Relaxed structures: ZrS3 on GaGeTe

In the stack, the two sheets are strained by up to about 3% to share a cell.

The stack (Ga24Ge24S54Te24Zr18), relaxed in r2SCAN+rVV10:
144
Lattice="10.8102 0 0 3.3506 15.6893 0 0 0 31.7328" pbc="T T F"
Te 8.496 0.452 6.994
Te 1.565 1.761 6.993
Te 5.45 3.069 6.998
Te 9.334 4.374 6.995
Te 2.403 5.683 6.994
Te 6.288 6.992 6.999
Te 10.172 8.297 6.995
Te 3.241 9.606 6.994
Te 7.125 10.914 6.998
Te 11.009 12.219 6.994
Te 4.078 13.528 6.993
Te 7.963 14.837 6.998
Ga 6.198 0.872 8.263
Ga 10.075 2.176 8.263
Ga 3.143 3.486 8.26
Ga 7.036 4.793 8.263
Ga 10.913 6.099 8.263
Ga 3.981 7.409 8.259
Ga 7.874 8.717 8.262
Ga 11.751 10.022 8.263
Ga 4.819 11.332 8.259
Ga 8.711 12.639 8.262
Ga 12.588 13.944 8.263
Ga 5.656 15.253 8.259
Ge 6.185 0.881 10.685
Ge 10.073 2.186 10.686
Ge 3.142 3.493 10.683
Ge 7.023 4.803 10.685
Ge 10.911 6.11 10.686
Ge 3.981 7.416 10.682
Ge 7.861 8.726 10.684
Ge 11.75 10.032 10.686
Ge 4.818 11.339 10.682
Ge 8.699 12.648 10.684
Ge 12.587 13.955 10.686
Ge 5.655 15.26 10.683
Ge 3.882 1.299 11.488
Ge 7.769 2.607 11.487
Ge 0.843 3.914 11.489
Ge 4.721 5.222 11.485
Ge 8.606 6.53 11.483
Ge 1.682 7.838 11.487
Ge 5.559 9.145 11.482
Ge 9.446 10.453 11.484
Ge 2.52 11.761 11.489
Ge 6.398 13.067 11.487
Ge 10.282 14.375 11.487
Ge 3.357 15.681 11.493
Ga 0.002 0.004 13.923
Ga 3.88 1.309 13.917
Ga 7.755 2.616 13.916
Ga 11.646 3.919 13.916
Ga 4.723 5.231 13.911
Ga 8.592 6.541 13.907
Ga 1.679 7.848 13.912
Ga 5.564 9.155 13.906
Ga 9.44 10.467 13.91
Ga 2.515 11.776 13.917
Ga 6.399 13.081 13.915
Ga 10.273 14.386 13.916
Te 8.505 0.417 15.19
Te 1.578 1.728 15.197
Te 5.454 3.033 15.187
Te 9.335 4.345 15.175
Te 2.414 5.647 15.171
Te 6.295 6.96 15.178
Te 10.183 8.262 15.166
Te 3.263 9.574 15.168
Te 7.145 10.877 15.175
Te 11.025 12.189 15.185
Te 4.102 13.492 15.19
Te 7.977 14.803 15.193
S 3.028 0.474 18.815
S 6.615 0.477 18.809
S 10.234 0.477 18.81
S 2.949 3.649 18.794
S 6.559 3.638 18.827
S 10.156 3.637 18.823
S 6.543 5.702 18.825
S 10.152 5.701 18.807
S 2.852 8.866 18.832
S 6.461 8.882 18.797
S 10.065 8.863 18.847
S 2.852 10.93 18.808
S 6.449 10.945 18.847
S 10.048 10.928 18.813
S 6.376 14.099 18.805
S 9.986 14.102 18.805
S 13.568 14.101 18.816
S 2.946 5.714 18.851
Zr 1.143 4.668 20.402
Zr 4.746 4.665 20.406
Zr 8.352 4.673 20.402
Zr 4.653 9.899 20.403
Zr 8.257 9.9 20.407
Zr 11.862 9.906 20.405
Zr 4.571 15.128 20.395
Zr 8.176 15.127 20.397
Zr 11.777 15.137 20.398
S 1.183 2.054 21.271
S 4.784 2.053 21.271
S 8.387 2.055 21.272
S 4.702 7.282 21.275
S 8.301 7.286 21.271
S 11.904 7.285 21.274
S 4.614 12.514 21.27
S 8.217 12.518 21.274
S 11.823 12.516 21.272
S 2.938 4.665 22.278
S 6.546 4.669 22.276
S 10.148 4.67 22.277
S 2.855 9.9 22.279
S 6.456 9.896 22.277
S 10.061 9.9 22.28
S 6.373 15.127 22.27
S 9.979 15.128 22.274
S 13.583 15.128 22.269
Zr 2.983 2.053 23.146
Zr 6.585 2.054 23.146
Zr 10.189 2.052 23.146
Zr 2.898 7.283 23.145
Zr 6.502 7.283 23.148
Zr 10.104 7.284 23.146
Zr 2.815 12.512 23.145
Zr 6.415 12.512 23.145
Zr 10.021 12.511 23.145
S 1.183 1.016 24.725
S 4.785 1.017 24.723
S 8.39 1.017 24.724
S 1.176 3.081 24.729
S 4.782 3.082 24.728
S 8.385 3.081 24.731
S 4.704 6.246 24.721
S 8.308 6.249 24.727
S 11.909 6.248 24.722
S 4.695 8.31 24.733
S 8.299 8.314 24.729
S 11.903 8.313 24.726
S 4.619 11.477 24.724
S 8.222 11.476 24.724
S 11.825 11.477 24.721
S 4.612 13.542 24.73
S 8.214 13.541 24.724
S 11.82 13.541 24.727
